Relaxed surfaces of PdTe2 (P-3m1)

Miller indices refer to the conventional cell with roughly a = 4.0 Å, c = 5.2 Å. A slab's termination, or an adsorbate's site, needn't be the most stable one. Unless it was free, the lattice is the bulk crystal's, which may come from another functional.

A (0001) slab with OH added as an adsorbate (HOPd6Te12), relaxed in RPBE with the first 9 atoms held:
20
Lattice="0 7.0503 0 -6.1057 3.5251 0 0 0 22.3108" pbc="T T F"
Te -2.035 1.175 5.769
Te -4.07 4.7 5.769
Te 0 4.7 5.769
Pd 0 0 7.173
Pd -2.035 3.525 7.173
Pd -4.07 7.05 7.173
Te -4.07 2.35 8.548
Te 0 2.35 8.548
Te -2.035 5.875 8.548
Te -2.054 8.032 11.116
Te -4.047 4.658 11.313
Te -0.05 4.651 11.336
Pd -2.058 3.398 12.586
Pd -0.029 7.041 12.643
Pd -4.076 7.039 12.66
Te -0.027 2.352 14.012
Te -4.091 9.409 14.014
Te -2.047 6 14.162
O -2.169 7.274 15.806
H -1.395 7.084 16.369

A (0001) slab with OH added as an adsorbate (HOPd6Te12), relaxed in RPBE with the first 9 atoms held:
20
Lattice="0 7.0503 0 -6.1057 3.5251 0 0 0 22.3108" pbc="T T F"
Te -2.035 1.175 5.769
Te -4.07 4.7 5.769
Te 0 4.7 5.769
Pd 0 0 7.173
Pd -2.035 3.525 7.173
Pd -4.07 7.05 7.173
Te -4.07 2.35 8.548
Te 0 2.35 8.548
Te -2.035 5.875 8.548
Te -2.035 7.988 11.138
Te -4.034 4.623 11.318
Te -0.036 4.623 11.318
Pd -2.035 3.356 12.57
Pd -4.06 7 12.668
Pd -0.01 7 12.668
Te -0.019 2.315 14.018
Te -4.052 9.366 14.018
Te -2.035 5.948 14.17
H -2.035 7.797 15.945
O -2.035 6.823 16.022

A (0001) slab with OH added as an adsorbate (HOPd6Te12), relaxed in RPBE with the first 9 atoms held:
20
Lattice="0 7.0503 0 -6.1057 3.5251 0 0 0 22.3108" pbc="T T F"
Te -2.035 1.175 5.769
Te -4.07 4.7 5.769
Te 0 4.7 5.769
Pd 0 0 7.173
Pd -2.035 3.525 7.173
Pd -4.07 7.05 7.173
Te -4.07 2.35 8.548
Te 0 2.35 8.548
Te -2.035 5.875 8.548
Te 0 4.803 11.088
Te -2.089 1.241 11.373
Te -4.016 4.766 11.373
Pd 0 0.041 12.601
Pd -1.995 3.57 12.678
Pd -4.111 7.096 12.678
Te 0 2.349 14.043
Te -1.925 5.881 14.091
Te -4.181 9.406 14.091
O 0 5.164 15.436
H 0 5.7 16.253
